Relaxed crystal structures

Ba2Ag5BiTe6 (C2/m), relaxed in r2SCAN+rVV10:
{"group": "C2/m", "cell": {"a": 14.929, "b": 4.668, "c": 12.147, "beta": 92.65}, "sites": [["Ag", "2a", 0, 0, 0], ["Ag", "4i", 0.0304, 0, 0.2445], ["Ag", "4i", 0.3833, 0, 0.0266], ["Ba", "4i", 0.2514, 0, 0.7161], ["Bi", "2d", 0, 0.5, 0.5], ["Te", "4i", 0.1367, 0, 0.4541], ["Te", "4i", 0.167, 0, 0.0885], ["Te", "4i", 0.4232, 0, 0.2549]]}

BaAgAuTe2 (Pnma), relaxed in r2SCAN+rVV10:
{"group": "Pnma", "cell": {"a": 10.705, "b": 4.635, "c": 11.801}, "sites": [["Ba", "4c", 0.2506, 0.25, 0.3129], ["Au", "4c", 0.1033, 0.25, 0.6237], ["Ag", "4c", 0.0702, 0.25, 0.0403], ["Te", "4c", 0.4686, 0.25, 0.6832], ["Te", "4c", 0.3308, 0.25, 0.0212]]}

BaAg4TeSe2 (Cmcm), relaxed in r2SCAN+rVV10:
{"group": "Cmcm", "cell": {"a": 4.531, "b": 13.718, "c": 12.878}, "sites": [["Ba", "4c", 0, 0.8169, 0.25], ["Ag", "8f", 0, 0.547, 0.1242], ["Ag", "8f", 0, 0.1554, 0.0374], ["Se", "8f", 0, 0.3602, 0.0725], ["Te", "4c", 0, 0.0977, 0.25]]}

BaAg4TeSe2 (R-3m), relaxed in r2SCAN+rVV10:
{"group": "R-3m", "cell": {"a": 4.547, "c": 34.275}, "sites": [["Te", "3a", 0, 0, 0], ["Ba", "3b", 0, 0, 0.5], ["Se", "6c", 0, 0, 0.2215], ["Ag", "6c", 0, 0, 0.0842], ["Ag", "6c", 0, 0, 0.3]]}

BaAg4TeSe2 (P4/mmm), relaxed in r2SCAN+rVV10:
{"group": "P4/mmm", "cell": {"a": 4.228, "c": 10.914}, "sites": [["Ba", "1a", 0, 0, 0], ["Te", "1b", 0, 0, 0.5], ["Se", "2h", 0.5, 0.5, 0.1577], ["Ag", "4i", 0, 0.5, 0.32]]}
